Relaxed structures: BaTiO3/KTaO3 on LaScO3(001)

Each layer is strained to the substrate's lattice, and an alloy is one ordered cell. In a superlattice, the layers' middles were held while the interfaces relaxed.

A superlattice of the two layers (Ba11K13O72Ta13Ti11), relaxed in r2SCAN:
120
Lattice="5.733 0 0 0 5.733 0 0 0 47.5363" pbc="T T T"
O 1.438 1.437 0.018
O 4.296 1.437 0.018
O 1.437 4.296 0.018
O 4.296 4.296 0.018
O 0 0 1.991
Ba 2.867 0 1.986
Ba 0 2.866 1.986
O 2.866 2.866 1.974
Ti 0 0 3.928
O 1.437 1.437 3.957
O 4.296 1.437 3.957
Ti 2.866 2.866 3.982
O 1.437 4.296 3.957
O 4.296 4.296 3.957
O 0 0 5.94
Ba 2.866 0 5.933
Ba 0 2.867 5.933
O 2.867 2.867 5.928
Ti 0 0 7.906
O 1.433 1.433 7.906
O 4.3 1.433 7.907
Ti 2.866 2.866 7.906
O 1.433 4.3 7.906
O 4.3 4.3 7.907
O 0 0 9.883
Ba 2.867 0 9.883
Ba 0 2.866 9.883
O 2.866 2.866 9.883
Ti 0 0 11.86
O 1.433 1.433 11.86
O 4.3 1.433 11.86
Ti 2.866 2.866 11.86
O 1.433 4.3 11.86
O 4.3 4.3 11.86
O 0 0 13.836
Ba 2.866 0 13.836
Ba 0 2.867 13.836
O 2.867 2.867 13.836
Ti 0 0 15.804
O 1.434 1.433 15.808
O 4.299 1.433 15.808
Ti 2.866 2.866 15.804
O 1.434 4.3 15.808
O 4.299 4.3 15.808
O 0 0 17.787
Ba 2.867 0 17.816
Ba 0 2.866 17.778
O 2.866 2.866 17.787
Ti 0 0 19.735
O 1.421 1.446 19.745
O 4.312 1.445 19.745
Ti 2.866 2.866 19.736
O 1.421 4.288 19.745
O 4.312 4.287 19.745
Ba 0 2.867 21.648
K 2.866 0 21.662
O 0 0 21.768
O 2.867 2.867 21.768
Ta 0 0 23.718
O 1.422 1.444 23.725
O 4.311 1.444 23.725
Ta 2.866 2.866 23.718
O 1.422 4.289 23.725
O 4.311 4.289 23.725
O 0 0 25.716
K 2.867 0 25.719
K 0 2.866 25.737
O 2.866 2.866 25.716
Ta 0 0 27.696
O 1.433 1.433 27.699
O 4.3 1.433 27.699
Ta 2.866 2.866 27.696
O 1.433 4.3 27.699
O 4.3 4.3 27.699
O 0 0 29.682
K 2.866 0 29.682
K 0 2.867 29.682
O 2.867 2.867 29.682
Ta 0 0 31.663
O 1.433 1.433 31.663
O 4.3 1.433 31.664
Ta 2.866 2.866 31.663
O 1.433 4.3 31.663
O 4.3 4.3 31.664
O 0 0 33.648
K 2.867 0 33.648
K 0 2.866 33.648
O 2.866 2.866 33.648
Ta 0 0 35.632
O 1.433 1.433 35.632
O 4.3 1.433 35.631
Ta 2.866 2.866 35.632
O 1.433 4.3 35.632
O 4.3 4.3 35.631
O 0 0 37.616
K 2.866 0 37.616
K 0 2.867 37.616
O 2.867 2.867 37.616
Ta 0 0 39.604
O 1.434 1.434 39.598
O 4.299 1.434 39.599
Ta 2.866 2.866 39.591
O 1.434 4.299 39.598
O 4.299 4.299 39.599
O 0 0 41.584
K 2.867 0 41.581
K 0 2.866 41.581
O 2.866 2.866 41.579
Ta 2.866 2.866 43.547
Ta 0 0 43.58
O 1.433 1.433 43.565
O 4.3 1.433 43.565
O 1.433 4.3 43.565
O 4.3 4.3 43.565
O 2.867 2.867 45.531
O 0 0 45.564
K 2.866 0 45.555
K 0 2.867 45.555
Ti 0 0 47.461
Ta 2.866 2.866 47.487
